Relaxed surfaces of Nb5CuSn3 (P63/mcm)

Miller indices refer to the conventional cell with roughly a = 8.3 Å, c = 5.6 Å. A slab's termination, or an adsorbate's site, needn't be the most stable one. Unless it was free, the lattice is the bulk crystal's, which may come from another functional.

A (10-10) slab with O added as an adsorbate (Cu4Nb20OSn12), relaxed in RPBE with the first 24 atoms held:
37
Lattice="5.6385 0 0 0 8.355 0 0 0 27.595" pbc="T T F"
Sn 1.41 2.523 5.991
Sn 4.229 5.832 5.991
Nb 0 0 6.7
Nb 2.819 0 6.7
Nb 4.229 2.94 6.934
Nb 1.41 5.415 6.934
Cu 0 4.177 8.807
Cu 2.819 4.177 8.807
Nb 1.41 1.924 8.916
Nb 4.229 6.431 8.916
Sn 4.229 0.986 9.011
Sn 1.41 7.369 9.011
Nb 4.229 3.113 10.858
Nb 1.41 5.242 10.858
Nb 0 0 11.385
Nb 2.819 0 11.385
Sn 1.41 2.542 11.718
Sn 4.229 5.813 11.718
Sn 4.229 1.635 13.377
Sn 1.41 6.72 13.377
Nb 0 4.177 13.71
Nb 2.819 4.177 13.71
Nb 1.41 1.065 14.237
Nb 4.229 7.29 14.237
Sn 1.409 3.199 16.07
Sn 4.23 5.154 16.093
Nb 1.41 6.116 16.137
Nb 4.228 2.267 16.186
Cu 2.837 0.01 16.312
Cu 5.619 0.011 16.308
Nb 1.408 1.251 18.221
Nb 4.232 7.049 18.158
Nb 0.001 4.102 18.423
Nb 2.825 4.106 18.423
Sn 1.412 6.694 19.036
Sn 4.229 1.509 19.052
O 1.414 2.978 19.445
